Relaxed structures: Cmc21 BaZnF4(010) on I-42d CuInS2(101)

3 cells of BaZnF4(010) on 2 of CuInS2(101), with [001] along [010]; the film is strained by −2.0% and −4.6% in the plane and +3.7% along its normal. The learned potential PET-MAD placed the film on the substrate, for up to three pairs of terminations. DFT then relaxed up to 6 Å on each side of the interface, with the rest of the substrate held and the rest of the film rigid, and the same atoms of each slab alone.

The interface (18 Ba, 20 Cu, 72 F, 20 In, 40 S and 18 Zn atoms), relaxed in r2SCAN+rVV10:
188
Lattice="5.4971 0 0 0 12.3887 0 0 0 60.48" pbc="T T F"
S 1.465 2.058 6.947
S 4.213 8.253 6.947
Cu 5.491 0.662 7.584
Cu 2.743 6.857 7.584
Cu 0.31 3.42 8.235
Cu 3.058 9.614 8.235
S 1.242 5.568 8.414
S 3.99 11.762 8.414
In 2.645 1.441 8.995
In 5.393 7.635 8.995
S 4.224 3.237 9.779
S 1.476 9.432 9.779
In 2.75 5.154 10.363
In 0.001 11.348 10.363
S 1.394 0.859 11.102
S 4.143 7.053 11.102
Cu 0.013 2.629 11.585
Cu 2.761 8.823 11.585
S 1.215 4.486 12.197
S 3.963 10.68 12.197
Cu 2.748 0.145 12.813
Cu 0 6.339 12.813
S 4.123 1.927 13.285
S 1.374 8.122 13.285
In 2.748 3.852 14.044
In 0 10.046 14.044
S 4.282 5.705 14.66
S 1.534 11.899 14.66
In 0 1.364 15.276
In 2.748 7.559 15.276
S 1.374 3.289 16.034
S 4.123 9.483 16.034
Cu 0 5.071 16.507
Cu 2.748 11.266 16.507
S 3.963 0.73 17.123
S 1.215 6.925 17.123
Cu 2.748 2.584 17.739
Cu 0 8.778 17.739
S 4.123 4.367 18.212
S 1.374 10.561 18.212
In 0 0.097 18.97
In 2.748 6.291 18.97
S 1.534 1.95 19.586
S 4.282 8.144 19.586
In 0 3.803 20.202
In 2.748 9.998 20.202
S 1.374 5.728 20.961
S 4.123 11.922 20.961
Cu 2.748 1.316 21.434
Cu 0 7.51 21.434
S 3.963 3.17 22.049
S 1.215 9.364 22.049
Cu 2.748 5.023 22.665
Cu 0 11.217 22.665
S 1.374 0.611 23.138
S 4.123 6.806 23.138
In 0 2.536 23.897
In 2.748 8.73 23.897
S 1.534 4.389 24.513
S 4.282 10.584 24.513
In 2.748 0.048 25.128
In 0 6.243 25.128
S 4.148 1.953 25.908
S 1.343 8.178 25.877
Cu 2.721 3.702 26.372
Cu 0.004 10 26.397
S 3.942 5.593 26.923
S 1.258 11.819 27.015
Cu 2.672 7.392 27.593
Cu 5.456 1.227 27.678
S 3.957 9.277 27.953
S 1.389 3.017 28.121
In 0.018 5.002 28.737
In 2.796 11.306 28.954
In 0.34 8.787 29.377
S 1.591 6.74 29.507
S 4.368 0.669 29.62
In 3.023 2.663 29.98
S 4.191 4.649 30.732
S 1.24 10.549 30.671
F 2.081 2.611 31.855
Ba 1.443 5.247 32.749
F 2.782 7.471 32.77
F 2.717 11.557 32.965
F 0.008 7.255 33.234
F 5.373 3.231 33.344
F 5.456 11.436 33.352
Ba 1.244 1.109 33.832
Ba 1.36 9.367 33.797
F 3.713 5.218 34.214
Zn 3.929 7.259 34.373
Zn 3.915 11.451 34.469
F 3.887 1.25 34.633
Zn 3.937 3.288 34.57
F 4.003 9.364 34.684
F 2.065 3.317 35.185
F 2.168 7.284 35.377
F 2.17 11.441 35.48
F 4.856 7.196 36.157
F 4.872 11.547 36.21
F 4.832 3.3 36.286
F 1.229 1.212 36.881
F 1.168 9.376 36.936
Zn 1.207 3.259 37.058
F 1.271 5.252 37.13
Zn 1.177 7.283 37.062
Zn 1.162 11.464 37.131
Ba 4.07 9.38 37.909
Ba 4.099 1.16 37.989
Ba 4.104 5.29 38.038
F 2.636 3.216 38.375
F 2.636 7.346 38.375
F 2.636 11.476 38.375
F 0.03 3.204 38.735
F 0.03 7.333 38.735
F 0.03 11.463 38.735
F 2.779 1.134 40.252
F 2.779 5.263 40.252
F 2.779 9.393 40.252
F 5.386 1.152 40.615
F 5.386 5.281 40.615
F 5.386 9.411 40.615
Ba 1.347 3.208 41.014
Ba 1.347 7.337 41.014
Ba 1.347 11.467 41.014
Zn 3.93 1.135 41.904
Zn 3.93 5.264 41.904
Zn 3.93 9.394 41.904
F 3.951 3.202 42.032
F 3.951 7.332 42.032
F 3.951 11.461 42.032
F 2.099 1.137 42.763
F 2.099 5.267 42.763
F 2.099 9.396 42.763
F 4.847 1.133 43.651
F 4.847 5.262 43.651
F 4.847 9.392 43.651
F 1.204 3.205 44.384
F 1.204 7.335 44.384
F 1.204 11.464 44.384
Zn 1.182 1.138 44.511
Zn 1.182 5.268 44.511
Zn 1.182 9.397 44.511
Ba 4.095 3.21 45.4
Ba 4.095 7.34 45.4
Ba 4.095 11.469 45.4
F 2.636 1.152 45.802
F 2.636 5.281 45.802
F 2.636 9.411 45.802
F 0.03 1.139 46.163
F 0.03 5.269 46.163
F 0.03 9.398 46.163
F 2.779 3.199 47.679
F 2.779 7.328 47.679
F 2.779 11.458 47.679
F 5.386 3.217 48.042
F 5.386 7.346 48.042
F 5.386 11.476 48.042
Ba 1.347 1.143 48.441
Ba 1.347 5.272 48.441
Ba 1.347 9.402 48.441
Zn 3.926 3.208 49.312
Zn 3.926 7.337 49.312
Zn 3.926 11.467 49.312
F 3.964 1.144 49.476
F 3.964 5.273 49.476
F 3.964 9.403 49.476
F 2.146 3.209 50.238
F 2.146 7.338 50.238
F 2.146 11.468 50.238
F 4.958 3.206 50.987
F 4.958 7.335 50.987
F 4.958 11.465 50.987
F 1.279 1.144 51.829
F 1.279 5.274 51.829
F 1.279 9.403 51.829
Zn 1.236 3.208 52.033
Zn 1.236 7.338 52.033
Zn 1.236 11.467 52.033
Ba 4.135 1.143 52.639
Ba 4.135 5.273 52.639
Ba 4.135 9.402 52.639
F 2.764 3.207 53.201
F 2.764 7.337 53.201
F 2.764 11.467 53.201
F 5.487 3.209 53.545
F 5.487 7.338 53.545
F 5.487 11.468 53.545

The strained slab of Cmc21 BaZnF4(010) alone (18 Ba, 72 F and 18 Zn atoms), relaxed in r2SCAN+rVV10:
108
Lattice="5.4971 0 0 0 12.3887 0 0 0 34.56" pbc="T T F"
F 2.741 3.206 6.953
F 2.741 7.337 6.955
F 2.741 11.464 6.954
F 0.023 3.206 7.293
F 0.023 7.336 7.294
F 0.023 11.464 7.294
Ba 1.388 1.141 7.857
Ba 1.388 5.271 7.858
Ba 1.387 9.4 7.863
Zn 3.988 3.206 8.454
Zn 3.988 7.336 8.454
Zn 3.988 11.465 8.454
F 4.035 1.141 8.653
F 4.035 5.271 8.654
F 4.034 9.4 8.658
F 2.22 3.205 9.507
F 2.222 7.333 9.508
F 2.221 11.467 9.508
F 4.91 3.207 10.242
F 4.911 7.336 10.242
F 4.911 11.466 10.242
F 1.23 1.141 11.02
F 1.23 5.27 11.02
F 1.23 9.4 11.017
Zn 1.189 3.206 11.178
Zn 1.189 7.335 11.179
Zn 1.189 11.465 11.179
Ba 4.097 1.141 12.018
Ba 4.097 5.271 12.017
Ba 4.097 9.4 12.017
F 2.65 3.211 12.448
F 2.65 7.34 12.448
F 2.65 11.47 12.448
F 0.044 3.198 12.808
F 0.044 7.328 12.808
F 0.044 11.457 12.808
F 2.793 1.128 14.324
F 2.793 5.258 14.324
F 2.793 9.387 14.324
F 5.4 1.146 14.687
F 5.4 5.276 14.687
F 5.4 9.405 14.687
Ba 1.361 3.202 15.086
Ba 1.361 7.332 15.086
Ba 1.361 11.461 15.086
Zn 3.945 1.129 15.976
Zn 3.945 5.259 15.976
Zn 3.945 9.388 15.976
F 3.966 3.197 16.104
F 3.966 7.326 16.104
F 3.966 11.456 16.104
F 2.113 1.132 16.835
F 2.113 5.261 16.835
F 2.113 9.391 16.835
F 4.862 1.127 17.724
F 4.862 5.257 17.724
F 4.862 9.386 17.724
F 1.218 3.2 18.456
F 1.218 7.329 18.456
F 1.218 11.459 18.456
Zn 1.196 1.133 18.584
Zn 1.196 5.262 18.584
Zn 1.196 9.392 18.584
Ba 4.11 3.205 19.472
Ba 4.11 7.334 19.472
Ba 4.11 11.464 19.472
F 2.65 1.146 19.875
F 2.65 5.276 19.875
F 2.65 9.405 19.875
F 0.044 1.133 20.235
F 0.044 5.263 20.235
F 0.044 9.393 20.235
F 2.793 3.193 21.752
F 2.793 7.323 21.752
F 2.793 11.452 21.752
F 5.4 3.211 22.114
F 5.4 7.341 22.114
F 5.4 11.47 22.114
Ba 1.361 1.137 22.514
Ba 1.361 5.267 22.514
Ba 1.361 9.397 22.514
Zn 3.941 3.202 23.384
Zn 3.941 7.332 23.384
Zn 3.941 11.461 23.384
F 3.979 1.138 23.548
F 3.979 5.268 23.548
F 3.979 9.397 23.548
F 2.16 3.203 24.311
F 2.16 7.333 24.311
F 2.16 11.462 24.311
F 4.972 3.2 25.059
F 4.972 7.33 25.059
F 4.972 11.459 25.059
F 1.294 1.139 25.902
F 1.294 5.268 25.902
F 1.294 9.398 25.902
Zn 1.25 3.203 26.105
Zn 1.25 7.332 26.105
Zn 1.25 11.462 26.105
Ba 4.15 1.138 26.712
Ba 4.15 5.267 26.712
Ba 4.15 9.397 26.712
F 2.778 3.202 27.273
F 2.778 7.332 27.273
F 2.778 11.461 27.273
F 0.004 3.203 27.617
F 0.004 7.332 27.617
F 0.004 11.462 27.617

The interface (18 Ba, 20 Cu, 72 F, 20 In, 40 S and 18 Zn atoms), relaxed in r2SCAN+rVV10:
188
Lattice="5.4971 0 0 0 12.3887 0 0 0 60.48" pbc="T T F"
S 1.353 5.666 7.062
S 4.101 11.86 7.062
In 3.139 1.217 8.346
S 4.359 3.288 8.262
In 0.39 7.411 8.346
S 1.611 9.483 8.262
In 2.766 5.019 8.927
In 0.017 11.214 8.927
S 1.266 0.827 9.844
S 4.014 7.021 9.844
Cu 5.394 2.672 10.202
Cu 2.646 8.867 10.202
S 1.237 4.461 10.846
S 3.985 10.655 10.846
Cu 2.767 0.115 11.448
Cu 0.018 6.309 11.448
S 4.109 1.922 11.958
S 1.361 8.117 11.958
In 2.748 3.852 12.706
In 0 10.046 12.706
S 4.282 5.705 13.322
S 1.534 11.899 13.322
In 0 1.364 13.937
In 2.748 7.559 13.937
S 1.374 3.289 14.696
S 4.123 9.483 14.696
Cu 0 5.071 15.169
Cu 2.748 11.266 15.169
S 3.963 0.73 15.785
S 1.215 6.925 15.785
Cu 2.748 2.584 16.401
Cu 0 8.778 16.401
S 4.123 4.367 16.873
S 1.374 10.561 16.873
In 0 0.097 17.632
In 2.748 6.291 17.632
S 1.534 1.95 18.248
S 4.282 8.144 18.248
In 0 3.803 18.864
In 2.748 9.998 18.864
S 1.374 5.728 19.622
S 4.123 11.922 19.622
Cu 2.748 1.316 20.095
Cu 0 7.51 20.095
S 3.963 3.17 20.711
S 1.215 9.364 20.711
Cu 2.748 5.023 21.327
Cu 0 11.217 21.327
S 1.374 0.611 21.8
S 4.123 6.806 21.8
In 0 2.536 22.558
In 2.748 8.73 22.558
S 1.534 4.389 23.174
S 4.282 10.584 23.174
In 2.748 0.048 23.79
In 0 6.243 23.79
S 4.123 1.972 24.549
S 1.374 8.167 24.549
Cu 2.748 3.755 25.022
Cu 0 9.95 25.022
S 3.963 5.609 25.637
S 1.215 11.803 25.637
Cu 0.048 1.292 26.215
Cu 2.729 7.45 26.272
S 1.359 3.096 26.71
S 4.133 9.224 26.722
In 5.482 4.995 27.522
In 2.731 11.115 27.476
S 4.198 0.669 27.961
S 1.514 6.864 28.145
In 2.69 2.505 28.722
In 5.401 8.682 28.809
S 1.224 10.739 29.439
Cu 0.248 0.447 29.475
S 4.071 4.452 29.531
Cu 3.112 6.508 29.675
Cu 5.392 3.067 30.535
Cu 2.8 9.706 30.454
S 1.552 1.702 30.691
S 4.145 8.095 30.816
F 5.072 10.676 32.667
F 5.043 2.546 32.797
F 5.122 6.191 32.845
F 2.352 10.565 32.963
F 2.351 6.402 33.107
Ba 0.887 8.483 33.345
F 2.303 2.391 33.388
Ba 0.98 0.252 33.601
Ba 1.034 4.432 34.001
Zn 3.858 10.575 34.23
Zn 3.863 6.465 34.309
F 3.791 8.529 34.299
F 3.836 0.254 34.409
Zn 3.902 2.344 34.388
F 3.878 4.412 34.778
F 0.187 10.501 35.238
F 0.147 2.216 35.366
F 0.132 6.669 35.356
F 2.959 10.588 36.033
F 2.909 6.524 36.072
F 2.96 2.281 36.157
F 1.095 4.41 36.816
F 1.109 0.225 36.886
Zn 1.161 2.292 37.042
Zn 1.152 6.525 37.029
F 1.127 8.561 37.023
Zn 1.153 10.576 36.979
Ba 3.741 0.251 37.89
Ba 3.738 4.409 37.862
Ba 3.751 8.543 37.881
F 5.193 2.342 38.291
F 5.193 6.472 38.291
F 5.193 10.601 38.291
F 2.303 2.329 38.651
F 2.303 6.459 38.651
F 2.303 10.589 38.651
F 5.05 0.26 40.167
F 5.05 4.389 40.167
F 5.05 8.519 40.167
F 2.443 0.278 40.53
F 2.443 4.407 40.53
F 2.443 8.537 40.53
Ba 0.985 2.333 40.929
Ba 0.985 6.463 40.929
Ba 0.985 10.593 40.929
Zn 3.899 0.26 41.819
Zn 3.899 4.39 41.819
Zn 3.899 8.52 41.819
F 3.878 2.328 41.947
F 3.878 6.458 41.947
F 3.878 10.587 41.947
F 0.233 0.263 42.678
F 0.233 4.393 42.678
F 0.233 8.522 42.678
F 2.982 0.259 43.567
F 2.982 4.388 43.567
F 2.982 8.518 43.567
F 1.128 2.331 44.299
F 1.128 6.461 44.299
F 1.128 10.59 44.299
Zn 1.15 0.264 44.427
Zn 1.15 4.394 44.427
Zn 1.15 8.523 44.427
Ba 3.734 2.336 45.315
Ba 3.734 6.465 45.315
Ba 3.734 10.595 45.315
F 5.193 0.277 45.718
F 5.193 4.407 45.718
F 5.193 8.537 45.718
F 2.303 0.265 46.078
F 2.303 4.394 46.078
F 2.303 8.524 46.078
F 5.05 2.324 47.594
F 5.05 6.454 47.594
F 5.05 10.584 47.594
F 2.443 2.342 47.957
F 2.443 6.472 47.957
F 2.443 10.601 47.957
Ba 0.985 0.269 48.356
Ba 0.985 4.398 48.356
Ba 0.985 8.528 48.356
Zn 3.903 2.333 49.227
Zn 3.903 6.463 49.227
Zn 3.903 10.592 49.227
F 3.865 0.269 49.391
F 3.865 4.399 49.391
F 3.865 8.529 49.391
F 0.186 2.334 50.154
F 0.186 6.464 50.154
F 0.186 10.594 50.154
F 2.872 2.331 50.902
F 2.872 6.461 50.902
F 2.872 10.591 50.902
F 1.053 0.27 51.745
F 1.053 4.399 51.745
F 1.053 8.529 51.745
Zn 1.096 2.334 51.948
Zn 1.096 6.464 51.948
Zn 1.096 10.593 51.948
Ba 3.694 0.269 52.554
Ba 3.694 4.399 52.554
Ba 3.694 8.528 52.554
F 5.066 2.333 53.116
F 5.066 6.463 53.116
F 5.066 10.592 53.116
F 2.342 2.334 53.46
F 2.342 6.464 53.46
F 2.342 10.593 53.46
